Relaxed structures: amorphous SiO2/HfO2 with an oxide layer of 75% Gd and 25% Ta

Each slab has the added oxide between SiO2 below and HfO2 above. Learned potentials melted, quenched and relaxed it. DFT then relaxed only its middle, for up to 12 steps.

A slab (Gd6Hf24O110Si24Ta2), relaxed in r2SCAN:
166
Lattice="10.5 0 0 0 10.5 0 0 0 29" pbc="T T F"
O 7.251 0.693 5.029
O 4.544 0.043 5.113
O 0.292 7.362 5.06
O 9.718 9.804 5.145
O 1.915 9.595 5.185
O 3.735 7.748 5.254
O 5.562 2.706 5.503
O 0.119 4.393 5.478
Si 0.486 8.895 5.63
Si 3.477 9.357 5.635
Si 5.759 1.071 5.666
Si 8.717 0.44 5.761
O 9.642 1.796 5.76
O 4.323 5.068 5.76
Si 0.344 5.976 5.957
Si 3.5 6.407 6.216
Si 5.507 4.121 6.375
O 1.92 6.02 6.434
Si 10.071 3.192 6.472
O 6.832 5.11 6.507
O 9.479 6.137 6.886
O 8.721 3.647 7.237
O 8.28 10.356 7.233
O 5.866 0.78 7.263
O 0.529 8.757 7.264
O 3.595 9.379 7.264
Si 8.234 5.179 7.374
O 4.152 6.838 7.643
O 6.113 8.684 7.649
O 0.654 3.058 7.688
O 5.189 3.599 7.883
Si 6.819 10.139 7.916
Si 4.563 8.34 8.068
O 0.574 0.648 8.26
Si 0.458 9.596 8.636
O 7.45 5.217 8.828
Si 1.017 2.111 8.924
Si 6.127 4.23 9.092
O 2.632 2.054 9.163
O 7.003 10.361 9.529
O 9.703 9.121 9.575
O 1.711 9.288 9.646
O 4.553 8.14 9.656
O 6.676 2.919 9.891
O 5.026 4.958 10.008
O 4.279 0.08 10.056
O 0.363 2.707 10.287
Si 3.366 1.367 10.418
Si 4.458 9.159 10.863
Si 7.02 10.315 11.143
O 4.385 2.325 11.194
Si 9.626 8.815 11.182
Si 1.835 9.691 11.227
Si 5.987 2.594 11.317
O 2.18 0.778 11.384
O 9.537 7.254 11.515
Si 4.949 5.113 11.613
O 5.84 9.314 11.713
O 8.366 9.67 11.739
Si 0.077 3.221 11.842
O 9.836 4.694 11.802
O 3.141 8.902 11.765
O 6.778 1.273 11.869
O 5.351 6.616 11.914
O 0.448 9.373 11.958
O 6.009 3.949 12.212
O 3.481 4.853 12.214
O 9.624 2.162 12.546
Si 9.336 6.031 12.58
O 1.449 3.394 12.734
O 7.792 6.131 13.093
Si 2.755 4.057 13.432
Hf 6.052 7.205 13.639
O 10.078 6.146 14.038
O 4.351 8.248 13.978
O 3.831 3.078 14.179
Gd 8.48 1.845 14.303
O 2.457 5.108 14.671
O 6.483 0.922 14.945
O 1.542 8.442 14.942
O 5.808 5.796 14.962
O 7.234 8.113 15.017
O 8.885 10.364 15.191
Gd 8.162 5.889 15.414
Ta 3.406 8.819 15.434
O 2.633 0.09 15.554
Gd 4.356 1.458 15.575
O 8.323 3.667 15.566
Gd 0.994 6.471 15.701
Hf 7.096 9.853 15.927
O 10.281 1.971 16.015
Gd 0.358 10.07 16.036
Gd 4.271 4.655 16.051
O 5.006 9.613 16.242
O 3.153 7.304 16.659
O 2.931 2.924 16.829
O 5.605 2.924 16.844
O 9.995 7.978 16.773
O 9.876 5.234 16.936
Ta 9.532 3.298 17.07
O 7.645 6.332 17.575
O 7.403 10.498 17.905
O 1.096 0.451 18.077
O 8.192 2.652 18.183
O 4.508 5.651 18.249
O 4.264 0.977 18.313
Hf 6.332 1.921 18.336
O 1.208 6.304 18.332
Hf 2.32 2.067 18.399
Hf 9.448 7.008 18.415
O 0.521 3.322 18.535
Hf 3.004 7.171 18.679
Hf 6.212 6.911 18.769
O 4.826 8.351 18.93
O 9.955 8.787 19.338
O 7.679 8.017 19.465
O 2.475 8.856 19.543
O 5.782 3.063 19.784
O 2.746 3.501 19.756
Hf 1.016 4.839 19.79
Hf 8.076 9.922 19.787
Hf 0.837 10.075 19.85
Hf 4.264 10.116 19.782
Hf 4.513 4.457 19.972
O 9.844 5.879 20.149
O 6.191 0.357 20.196
O 9.625 0.632 20.33
O 2.599 0.77 20.321
O 2.768 5.972 20.33
O 5.996 5.892 20.371
O 0.911 4.704 21.961
O 4.41 4.702 21.959
O 7.908 4.705 21.962
O 0.912 9.955 21.958
O 4.409 9.951 21.96
O 7.908 9.954 21.957
O 0.911 1.981 22.154
O 4.41 1.978 22.154
O 7.909 1.98 22.153
O 0.909 7.23 22.152
O 4.41 7.227 22.154
O 7.909 7.229 22.153
Hf 2.659 0.864 22.445
Hf 6.159 0.864 22.444
Hf 9.66 0.867 22.441
Hf 2.658 6.113 22.442
Hf 6.158 6.113 22.445
Hf 9.659 6.115 22.445
Hf 0.911 3.45 23.545
Hf 4.41 3.449 23.543
Hf 7.91 3.449 23.544
Hf 0.911 8.7 23.541
Hf 4.41 8.697 23.543
Hf 7.91 8.7 23.541
O 2.66 4.741 23.916
O 6.157 4.74 23.917
O 9.659 4.743 23.918
O 2.659 9.99 23.917
O 6.16 9.991 23.916
O 9.659 9.993 23.91
O 2.66 2.3 23.971
O 6.16 2.3 23.97
O 9.66 2.301 23.969
O 2.659 7.549 23.967
O 6.16 7.55 23.97
O 9.66 7.553 23.969

A slab (Gd6Hf24O110Si24Ta2), relaxed in r2SCAN:
166
Lattice="10.5 0 0 0 10.5 0 0 0 29" pbc="T T F"
O 6.674 5.241 5.051
O 9.338 4.465 5.192
O 5.724 2.921 5.295
O 8.583 6.984 5.281
O 5.652 0.36 5.425
O 3.814 4.537 5.506
O 0.122 8.522 5.523
O 7.84 9.416 5.519
O 0.932 2.723 5.568
Si 5.435 4.437 5.75
Si 8.158 5.497 5.681
O 5.369 8.294 5.671
O 1.144 0.239 5.766
O 3.397 1.702 5.858
O 3.029 6.829 5.887
Si 9.041 8.372 5.937
Si 5.002 1.686 6.041
Si 0.051 3.935 6.146
Si 6.322 9.556 6.085
Si 1.845 1.586 6.268
O 1.177 5.092 6.368
O 2.973 9.179 6.412
Si 1.333 9.261 6.369
Si 2.759 5.348 6.469
Si 4.019 7.942 6.503
O 5.596 4.886 7.312
O 8.157 5.403 7.308
O 9.838 3.473 7.54
O 5.412 1.902 7.586
O 8.956 8.503 7.559
O 6.14 9.698 7.703
O 1.737 1.59 7.888
O 4.577 7.365 7.939
O 0.969 8.95 7.926
O 3.217 5.222 8.052
Si 8.679 4.283 8.358
Si 4.744 5.787 8.365
Si 5.461 0.496 8.511
O 9.903 0.354 8.621
Si 9.995 9.21 8.571
O 7.448 3.324 8.817
O 4.035 0.012 9.012
Si 0.718 1.231 9.114
O 6.454 0.985 9.685
O 9.245 5.105 9.65
O 5.314 5.729 9.857
O 0.383 2.555 9.96
O 9.861 8.46 9.962
Si 6.972 2.444 10.119
O 1.353 0.167 10.264
Gd 3.329 9.136 10.449
O 5.828 3.361 10.84
O 1.651 7.467 11.102
O 8.127 2.202 11.23
Si 5.862 4.939 11.212
Si 9.052 5.264 11.261
Si 0.111 7.941 11.281
O 5.163 9.022 11.37
Si 0.648 3.052 11.498
O 7.442 5.335 11.575
O 2.013 3.81 11.709
O 9.745 6.665 11.832
Si 1.112 0.133 11.943
O 9.929 4.071 11.948
O 0.095 9.308 12.27
O 6.445 0.688 12.435
O 0.661 1.618 12.353
O 4.876 5.424 12.398
O 2.615 10.137 12.366
Gd 2.537 5.813 12.535
Si 6.136 9.613 12.477
Si 7.713 1.674 12.732
O 7.388 8.61 12.699
O 8.896 0.786 13.442
O 3.534 7.46 13.56
O 7.469 2.846 13.802
O 5.322 9.384 13.927
Gd 5.582 7.031 13.963
Gd 8.815 9.216 14.234
O 1.424 5.688 14.487
Gd 3.119 9.355 14.496
O 1.041 9.323 14.986
O 7.149 8.07 15.343
Gd 8.77 2.101 15.375
O 7.278 0.268 15.488
Ta 5.995 9.526 15.893
O 4.607 7.795 16.014
O 4.312 0.056 16.08
O 10.264 3.828 16.121
O 9.729 0.142 16.207
Ta 1.357 4.982 16.165
O 2.888 3.953 16.255
O 9.851 7.914 16.281
Si 0.194 9.313 16.324
O 2.462 6.187 17.457
O 8.223 2.184 17.685
O 5.442 2.182 17.834
O 0.174 5.582 17.843
O 8.124 5.577 17.824
O 5.864 9.41 17.834
O 0.678 9.531 17.845
O 2.94 1.978 17.937
O 5.19 5.493 17.856
Hf 4.092 3.701 17.97
Hf 4.103 7.312 17.951
O 3.205 9.121 18.046
O 0.172 2.162 18.125
Hf 4.163 0.408 18.172
Hf 9.406 3.879 18.233
Hf 9.263 7.23 18.175
O 8.538 9.134 18.218
Hf 9.428 0.494 18.332
O 2.614 4.032 19.327
Hf 6.65 5.59 19.346
Hf 6.731 2.178 19.391
Hf 1.511 5.754 19.435
Hf 1.599 2.12 19.465
Hf 1.749 9.142 19.517
Hf 6.934 9.14 19.5
O 7.862 3.867 19.61
O 7.905 0.522 19.68
O 2.719 7.32 19.711
O 7.843 7.271 19.663
O 0.119 7.426 19.743
O 5.379 7.439 19.683
O 2.713 0.389 19.767
O 5.319 3.847 19.84
O 0.169 0.358 19.939
O 5.392 0.415 19.861
O 0.103 4.011 19.894
O 1.249 2.16 21.525
O 6.497 2.152 21.52
O 1.242 5.669 21.521
O 6.491 5.655 21.515
O 1.25 9.174 21.532
O 6.499 9.15 21.523
O 3.968 2.158 21.717
O 9.218 2.159 21.721
O 3.962 5.658 21.708
O 9.214 5.664 21.715
O 3.968 9.161 21.72
O 9.22 9.163 21.727
Hf 5.083 0.409 22.003
Hf 10.336 0.413 22.015
Hf 5.078 3.909 21.997
Hf 10.328 3.913 22.002
Hf 5.082 7.407 21.998
Hf 10.332 7.413 22.011
Hf 2.495 2.162 23.11
Hf 7.744 2.156 23.108
Hf 2.494 5.662 23.105
Hf 7.74 5.657 23.103
Hf 2.5 9.163 23.115
Hf 7.745 9.156 23.111
O 1.2 0.421 23.496
O 3.643 0.413 23.532
O 6.448 0.405 23.481
O 8.89 0.41 23.538
O 1.194 3.92 23.476
O 3.638 3.912 23.527
O 6.443 3.908 23.474
O 8.885 3.909 23.526
O 1.201 7.417 23.485
O 3.644 7.407 23.526
O 6.447 7.401 23.477
O 8.89 7.406 23.536

A slab (Gd6Hf24O110Si24Ta2), relaxed in r2SCAN:
166
Lattice="10.5 0 0 0 10.5 0 0 0 29" pbc="T T F"
O 9.456 5.36 5.1
O 6.75 5.894 5.121
O 4.896 7.964 5.096
O 4.37 0.25 5.396
O 0.571 7.324 5.396
O 1.628 4.806 5.482
O 2.514 9.02 5.497
O 4.18 5.397 5.554
Si 5.356 6.507 5.715
O 3.513 2.834 5.841
Si 0.357 5.767 5.835
Si 4.083 9.208 5.82
O 0.042 10.028 5.85
O 6.089 2.103 5.863
Si 8.049 5.33 5.926
Si 1.043 8.726 6.056
Si 4.574 1.642 6.214
Si 3.06 4.377 6.155
O 7.927 3.803 6.435
O 8.487 1.21 6.632
Si 7.349 2.369 6.843
Si 9.803 0.37 7.054
O 8.207 6.273 7.247
O 5.62 6.753 7.297
O 4.476 9.098 7.401
O 0.142 5.611 7.456
O 1.114 8.47 7.649
O 4.504 1.344 7.819
O 0.369 1.413 7.759
O 2.906 4.525 7.778
Si 4.758 7.742 8.235
O 9.441 9.755 8.183
O 6.78 2.412 8.379
Si 9.351 6.058 8.361
O 3.315 7.041 8.401
Si 0.017 8.71 8.806
Si 5.56 1.556 9.038
Si 3.029 5.567 9.021
O 9.688 7.377 9.227
Si 0.388 1.961 9.304
O 8.862 4.849 9.296
O 5.396 8.127 9.635
O 5.953 0.115 9.686
O 0.594 3.543 9.701
O 9.309 2.044 9.845
O 4.298 5.074 9.927
O 1.523 1.148 10.119
O 1.84 5.868 10.109
O 0.831 9.184 10.123
Si 9.49 3.667 10.232
O 4.986 2.331 10.318
Si 5.071 9.495 10.448
O 3.481 9.856 10.423
Si 1.928 10.218 10.753
Si 4.621 5.179 11.512
O 8.988 4.061 11.686
Si 1.922 6.083 11.719
O 5.484 6.504 11.746
Si 5.295 2.39 11.913
O 5.582 9.157 11.953
O 2.232 7.655 12.119
O 5.464 3.989 12.165
O 3.198 5.251 12.308
O 6.731 1.761 12.365
O 1.714 10.268 12.38
O 0.638 5.702 12.56
O 4.138 1.706 12.749
Si 5.896 7.732 12.679
Gd 9.041 5.831 12.842
O 7.464 7.561 13.046
O 9.125 1.857 13.436
O 10 8.481 13.41
Ta 1.343 8.599 13.512
Si 7.535 1.786 13.75
Gd 2.639 1.239 14.147
O 1.031 2.937 14.121
O 5.06 7.676 14.072
Si 10.253 2.076 14.567
O 7.256 0.419 14.658
Gd 8.186 8.923 14.697
O 7.126 2.927 14.843
O 9.569 5.098 14.863
O 1.371 7.241 14.883
O 2.495 9.474 14.874
O 0.355 0.579 14.977
Gd 1.406 4.939 15.26
O 6.553 5.456 15.275
Ta 5.21 6.706 15.729
O 3.346 2.48 15.784
O 3.433 6.09 15.783
O 9.606 2.417 16.036
Hf 8.116 4.515 16.07
O 6.809 7.999 16.236
Hf 2.452 8.076 16.436
O 9.467 9.156 16.482
Gd 6.52 1.534 16.576
Hf 10.227 0.508 16.905
O 4.395 8.256 16.919
O 1.49 4.04 17.259
O 7.441 3.254 17.491
O 8.606 5.967 17.466
O 1.171 6.79 17.515
O 1.257 9.353 17.518
Hf 2.843 2.616 17.646
O 5.478 6.094 17.728
O 8.352 0.793 17.849
O 4.691 1.473 17.826
O 1.272 1.307 17.954
Hf 10.124 7.994 18.036
Hf 6.234 7.983 18.145
O 8.176 8.266 18.746
O 3.568 4.014 18.912
O 6.215 9.763 18.999
Gd 1.409 5.275 19.201
Hf 8.172 2.845 19.343
O 3.303 9.572 19.348
O 10.186 9.609 19.344
O 9.537 4.26 19.414
Hf 4.701 0.473 19.519
Hf 4.868 5.33 19.521
Hf 8.289 5.857 19.457
Hf 1.594 10.474 19.47
Hf 8.242 10.255 19.585
O 6.812 4.355 19.74
O 3.217 6.485 19.94
O 10.093 6.825 19.863
O 2.937 1.535 19.957
O 6.695 1.474 20.009
O 9.614 1.506 20.004
O 6.428 6.888 19.961
O 1.281 0.282 21.6
O 4.791 0.282 21.601
O 8.282 0.28 21.604
O 1.281 5.532 21.6
O 4.788 5.533 21.602
O 8.282 5.529 21.604
O 1.281 2.806 21.793
O 4.784 2.807 21.794
O 8.281 2.805 21.8
O 1.283 8.057 21.792
O 4.786 8.057 21.796
O 8.284 8.056 21.798
Hf 3.033 1.693 22.084
Hf 6.532 1.69 22.089
Hf 10.031 1.69 22.086
Hf 3.034 6.943 22.084
Hf 6.534 6.94 22.087
Hf 10.032 6.941 22.085
Hf 1.282 4.277 23.182
Hf 4.783 4.277 23.184
Hf 8.282 4.276 23.187
Hf 1.285 9.527 23.182
Hf 4.787 9.527 23.184
Hf 8.285 9.526 23.187
O 3.034 0.319 23.552
O 6.534 0.317 23.562
O 10.033 0.319 23.559
O 3.031 3.129 23.608
O 6.53 3.126 23.614
O 10.033 3.128 23.611
O 3.032 5.569 23.553
O 6.532 5.567 23.561
O 10.031 5.569 23.558
O 3.034 8.379 23.609
O 6.535 8.376 23.613
O 10.036 8.378 23.61

A slab (Gd6Hf24O110Si24Ta2), relaxed in r2SCAN:
166
Lattice="10.5 0 0 0 10.5 0 0 0 29" pbc="T T F"
O 3.771 7.743 5.082
O 9.585 5.311 5.186
O 9.465 2.635 5.309
O 9.933 0.17 5.36
O 1.26 6.575 5.359
O 5.697 9.625 5.363
O 1.648 9.165 5.46
O 7.476 1.032 5.723
O 9.752 8.157 5.739
Si 2.315 7.725 5.779
Si 10.224 6.617 5.924
O 6.062 6.858 5.854
Si 5.131 8.196 5.869
Si 9.016 1.282 6.077
O 4.958 1.707 6.06
Si 9.757 3.975 6.114
Si 0.182 9.459 6.076
Si 6.038 0.501 6.186
O 5.662 4.224 6.428
O 0.708 3.971 6.831
Si 4.71 3.021 6.998
O 3.136 3.356 7.026
Si 5.891 5.716 7.028
O 8.655 4.036 7.303
O 2.402 7.455 7.389
O 4.741 8.423 7.44
O 9.818 6.382 7.495
O 6.136 0.165 7.746
O 9.345 1.273 7.697
O 0.458 9.829 7.652
Si 1.774 3.389 7.896
O 4.539 5.926 7.919
O 7.151 5.95 8.017
Si 8.667 5.42 8.136
Si 3.788 7.325 8.196
O 1.317 1.88 8.327
Si 0.189 0.711 8.486
O 5.104 2.772 8.542
O 1.98 4.274 9.231
Si 6.331 0.012 9.347
O 9.001 5.306 9.69
O 3.627 7.513 9.774
O 5.115 9.647 10.021
O 0.113 0.399 10.058
O 6.423 1.481 10.067
Si 5.086 2.433 10.1
O 7.683 9.905 10.052
O 3.937 1.624 10.828
Si 1.519 4.152 10.793
Si 4.274 8.539 10.822
O 0.542 2.877 10.887
O 5.416 3.777 11.025
O 0.65 5.445 11.204
Si 9.516 5.573 11.205
Si 0.001 1.434 11.331
O 8.832 1.509 11.449
Si 7.966 0.089 11.523
O 3.019 9.231 11.63
O 9.221 7.105 11.683
O 2.806 4.063 11.756
O 5.155 7.837 11.99
O 8.792 4.54 12.161
Si 4.323 4.009 12.291
O 8.918 9.617 12.398
O 6.706 0.443 12.492
O 0.645 0.955 12.683
Gd 7.387 3.03 12.663
Si 9.55 8.178 12.84
Gd 4.366 0.69 12.866
O 4.649 5.452 12.927
O 0.691 8.329 12.937
Si 2.226 8.776 13.013
O 4.764 2.811 13.284
Si 4.715 7 13.353
O 3.195 7.611 13.712
O 2.481 10.045 13.966
O 8.799 7.915 14.24
O 8.223 1.842 14.375
O 7.327 4.259 14.457
O 5.679 7.21 14.61
O 5.257 10.07 14.602
Gd 0.718 1.084 14.844
O 1.102 3.301 14.836
Gd 7.461 10.34 14.81
Gd 7.641 6.233 15.19
Gd 3.759 9.22 15.808
O 9.568 0.062 16.024
Hf 7.68 2.997 15.986
O 2.417 0.491 16.245
O 6.399 1.433 16.275
O 9.721 5.547 16.256
Ta 0.702 4.192 16.369
O 2.075 5.484 16.505
O 9.651 2.75 16.688
O 6.933 4.764 16.915
O 1.601 2.892 17.669
O 7.791 7.445 17.743
O 3.921 7.786 17.732
Hf 9.376 0.827 17.802
O 7.554 10.178 17.776
O 4.498 10.297 17.755
O 0.857 7.784 18.02
Hf 2.705 1.055 18.083
O 7.725 2.202 18.095
O 4.463 2.29 18.067
Hf 9.676 6.537 18.111
Ta 6.029 0.987 18.232
O 4.447 5.292 18.202
Hf 2.616 6.262 18.298
O 0.76 0.402 18.359
Hf 6.364 5.941 18.427
O 0.499 5.111 18.549
O 8.383 5.254 19.035
Hf 4.286 8.836 19.435
Hf 7.734 8.853 19.403
Hf 4.336 3.696 19.524
Hf 0.778 9.125 19.518
O 2.676 10.024 19.538
O 9.376 10.03 19.515
Hf 1.041 3.477 19.555
Hf 7.842 3.476 19.617
O 6.032 10.032 19.679
O 2.624 4.766 19.766
O 9.685 2.534 19.89
O 6.129 4.609 19.883
O 6.082 7.474 19.875
O 9.561 7.57 19.933
O 6.123 2.122 19.954
O 2.631 2.227 19.981
O 2.655 7.511 20.003
O 0.856 3.407 21.617
O 4.362 3.406 21.61
O 7.86 3.408 21.613
O 0.861 8.658 21.627
O 4.363 8.659 21.627
O 7.864 8.661 21.628
O 0.86 0.88 21.814
O 4.361 0.879 21.813
O 7.861 0.88 21.821
O 0.862 6.132 21.814
O 4.362 6.133 21.81
O 7.861 6.135 21.815
Hf 2.611 1.997 22.097
Hf 6.111 1.995 22.099
Hf 9.61 1.998 22.102
Hf 2.612 7.249 22.108
Hf 6.111 7.25 22.107
Hf 9.612 7.251 22.109
Hf 0.861 4.661 23.201
Hf 4.361 4.66 23.195
Hf 7.859 4.659 23.199
Hf 0.861 9.914 23.209
Hf 4.36 9.914 23.21
Hf 7.861 9.912 23.213
O 2.611 0.564 23.631
O 6.107 0.561 23.634
O 9.612 0.563 23.635
O 2.612 3.368 23.566
O 6.11 3.366 23.568
O 9.607 3.368 23.574
O 2.613 5.808 23.628
O 6.109 5.807 23.628
O 9.611 5.808 23.629
O 2.611 8.62 23.581
O 6.112 8.618 23.583
O 9.614 8.62 23.584

A slab (Gd6Hf24O110Si24Ta2), relaxed in r2SCAN:
166
Lattice="10.5 0 0 0 10.5 0 0 0 30" pbc="T T F"
O 0.125 0.099 5.487
O 0.422 7.996 5.545
O 2.744 9.601 5.694
O 8.546 9.056 5.791
O 8.246 1.367 5.912
Si 1.164 9.407 5.953
O 7.656 3.997 6.096
O 8.871 6.288 6.054
Si 9.131 0.048 6.194
Si 9.46 7.758 6.274
O 4.395 0.877 6.644
O 6.388 6.367 6.631
O 4.925 8.612 6.709
Si 7.702 5.45 6.83
Si 7.792 2.586 6.901
Si 3.871 9.848 6.879
O 3.899 6.18 7.351
Si 5.206 7.167 7.392
O 3.931 3.467 7.455
O 6.352 2.299 7.555
O 1.158 9.436 7.564
Si 4.771 2.083 7.687
O 9.299 10.493 7.823
O 9.624 7.905 7.91
O 8.867 2.793 8.112
Si 3.706 4.853 8.287
O 7.91 5.144 8.436
Si 10.282 9.322 8.371
O 3.472 9.816 8.467
O 2.251 5.004 8.986
O 5.641 7.363 8.957
O 4.45 1.598 9.2
Si 8.786 3.986 9.223
O 10.32 4.518 9.172
O 4.85 4.964 9.488
Si 3.801 0.226 9.74
Si 1.144 4.435 10.037
O 10.398 9.333 9.957
Si 5.488 6.317 10.172
O 2.338 0.451 10.409
O 1.762 2.979 10.435
O 8.387 3.604 10.722
O 6.949 6.178 10.86
O 4.822 10.174 10.859
O 10.334 1.248 11.009
Si 1.443 1.575 11.081
Si 9.951 10.156 11.236
O 4.486 6.917 11.288
O 0.645 4.898 11.557
O 9.503 6.906 11.582
O 1.87 7.051 11.598
O 8.438 9.944 11.686
Si 7.978 6.538 12.038
Si 0.477 6.427 12.198
Si 5.019 0.382 12.324
O 4.939 1.976 12.317
Si 3.284 6.602 12.327
O 0.393 9.748 12.486
O 1.78 1.518 12.712
Gd 8.761 3.383 12.85
O 3.384 5.069 12.812
O 7.351 7.819 12.883
Si 7.685 9.426 13.046
O 6.332 10.277 13.046
O 7.958 5.374 13.17
O 3.789 10.342 13.239
Si 1.066 0.235 13.564
Gd 3.609 3.099 13.576
O 3.419 7.577 13.622
O 0.46 6.61 13.774
O 10.482 1.119 14.433
O 8.486 9.557 14.423
O 7.553 2.283 14.451
O 10.372 3.717 14.518
O 1.739 9.736 14.595
Ta 3.695 9.113 14.713
Si 0.584 2.456 15.249
Gd 7.029 6.718 15.172
O 2.209 2.498 15.298
O 5.342 8.235 15.304
O 5.011 2.92 15.449
Si 6.65 3.067 15.589
Gd 0.478 7.792 15.616
O 7.218 4.575 15.741
O 4.495 0.079 15.849
O 9.01 6.826 15.902
Gd 8.415 0.559 16.038
O 2.887 8.593 16.434
Gd 9.598 4.831 16.486
O 10.23 2.33 16.648
Hf 3.815 1.592 16.878
O 7.128 2.243 16.929
O 0.937 6.054 17.046
O 0.379 9.612 17.17
O 6.912 9.714 17.186
Hf 5.131 8.691 17.315
O 2.005 1.099 17.45
O 6.162 6.844 17.38
Ta 1.958 9.445 18.255
O 3.902 10.242 18.316
O 8.744 0.801 18.45
Hf 0.26 1.38 18.488
O 4.871 2.075 18.498
O 8.598 4.597 18.486
O 3.208 4.596 18.575
O 3.393 7.667 18.587
Hf 1.953 6.106 18.775
O 8.46 7.704 18.806
Hf 7.051 2.343 18.973
Hf 7.116 6.029 18.969
Hf 7.621 9.625 19.137
O 6.175 4.106 19.214
O 1.011 8.045 19.261
O 0.424 3.054 19.39
O 5.868 8.623 19.354
O 1.29 0.104 19.602
O 6.391 0.668 19.924
O 0.41 5.779 20.025
Hf 4.358 4.337 20.128
Hf 4.373 0.749 20.152
Hf 9.615 4.209 20.277
O 5.641 6.128 20.304
Hf 9.798 7.59 20.305
Hf 4.391 7.694 20.364
O 8.254 2.73 20.599
O 3.577 2.506 20.734
O 3.148 6.026 20.727
O 8.452 5.999 20.745
O 8.722 9.314 20.76
O 3.506 9.502 20.781
O 4.489 0.738 22.387
O 9.741 0.739 22.399
O 4.489 4.245 22.392
O 9.74 4.242 22.4
O 4.488 7.738 22.389
O 9.741 7.736 22.399
O 1.962 0.738 22.585
O 7.213 0.739 22.589
O 1.959 4.242 22.579
O 7.215 4.24 22.589
O 1.959 7.735 22.585
O 7.213 7.739 22.592
Hf 3.078 2.491 22.867
Hf 8.331 2.489 22.88
Hf 3.079 5.989 22.872
Hf 8.331 5.991 22.883
Hf 3.077 9.487 22.869
Hf 8.329 9.489 22.881
Hf 0.496 0.737 23.98
Hf 5.739 0.738 23.974
Hf 0.497 4.238 23.981
Hf 5.743 4.239 23.977
Hf 0.494 7.736 23.983
Hf 5.739 7.739 23.978
O 4.446 2.49 24.341
O 4.446 9.49 24.342
O 1.644 2.491 24.396
O 6.888 2.489 24.401
O 9.701 2.489 24.354
O 1.643 5.984 24.403
O 4.445 5.998 24.35
O 6.887 5.987 24.405
O 9.698 5.995 24.36
O 1.644 9.486 24.402
O 6.888 9.489 24.405
O 9.702 9.491 24.352
